Relaxed structures: Im-3m Na(100) on Ima2 Ba2In2O5(100)

2 cells of Na(100) on 1 of Ba2In2O5(100), with [011] along [001]; the film is strained by +3.3% and +0.7% in the plane and −2.0% along its normal. The learned potential PET-MAD placed the film on the substrate, for up to three pairs of terminations. DFT then relaxed up to 6 Å on each side of the interface, with the rest of the substrate held and the rest of the film rigid, and the same atoms of each slab alone.

The interface (Ba12In12Na12O30), relaxed in r2SCAN+rVV10:
66
Lattice="5.9602 0 0 0 6.109 0 0 0 50.4" pbc="T T F"
O 3.001 3.656 7.211
In 2.968 5.389 7.912
O 2.933 0.383 9.5
O 5.782 2.768 9.981
Ba 3.045 2.927 10.19
Ba 5.94 0.22 10.31
O 1.51 4.613 11.95
In 5.941 3.1 12.029
O 4.454 4.67 11.994
O 1.485 1.521 12.223
In 2.954 0.003 12.258
O 4.424 1.51 12.276
Ba 2.98 3.143 13.947
Ba 0 6.021 13.947
O 5.802 3.382 14.412
O 2.821 5.782 14.412
In 3.132 0.379 16.302
O 5.184 0.802 16.302
O 2.204 2.253 16.302
In 0.152 2.676 16.302
O 5.802 3.382 18.193
O 2.821 5.782 18.193
Ba 2.98 3.143 18.657
Ba 0 6.021 18.657
O 4.464 1.501 20.34
O 1.484 1.553 20.34
In 2.951 0 20.475
In 5.931 3.055 20.475
O 1.484 4.556 20.609
O 4.464 4.608 20.609
Ba 0 0.088 22.293
Ba 2.98 2.966 22.293
O 2.821 0.327 22.757
O 5.802 2.727 22.757
In 0.152 3.433 24.648
O 2.204 3.856 24.648
O 5.184 5.307 24.648
In 3.132 5.73 24.648
O 2.821 0.327 26.538
O 5.802 2.727 26.538
Ba 0 0.088 27.003
Ba 2.98 2.966 27.003
O 1.462 4.588 28.741
O 4.446 4.6 28.687
In 2.961 6.091 28.829
O 4.459 1.489 28.927
In 5.914 3.067 28.905
O 1.459 1.507 28.966
Ba 2.908 3.028 30.538
Ba 5.935 6.063 30.609
O 5.868 3.333 31.099
O 3.138 5.886 31.227
Na 4.405 4.119 32.698
O 2.957 2.507 33.123
Na 0.811 2.911 33.095
In 2.891 0.426 33.267
Na 0.067 0.046 35.224
Na 3.108 3.156 35.247
Na 3.058 0.098 37.108
Na 0.086 3.14 37.295
Na 0.079 0.104 39.367
Na 3.059 3.159 39.367
Na 3.048 0.089 41.406
Na 0.067 3.144 41.406
Na 0.068 0.093 43.453
Na 3.048 3.148 43.453

The strained slab of Im-3m Na(100) alone (Na12), relaxed in r2SCAN+rVV10:
12
Lattice="5.9602 0 0 0 6.109 0 0 0 24" pbc="T T F"
Na 3.075 0.135 6.896
Na 0.09 3.18 6.889
Na 0.088 0.126 8.977
Na 3.066 3.185 8.976
Na 3.068 0.129 10.991
Na 0.085 3.179 10.988
Na 0.085 0.129 13.025
Na 3.066 3.183 13.025
Na 3.054 0.114 15.064
Na 0.073 3.169 15.064
Na 0.074 0.118 17.111
Na 3.054 3.173 17.111
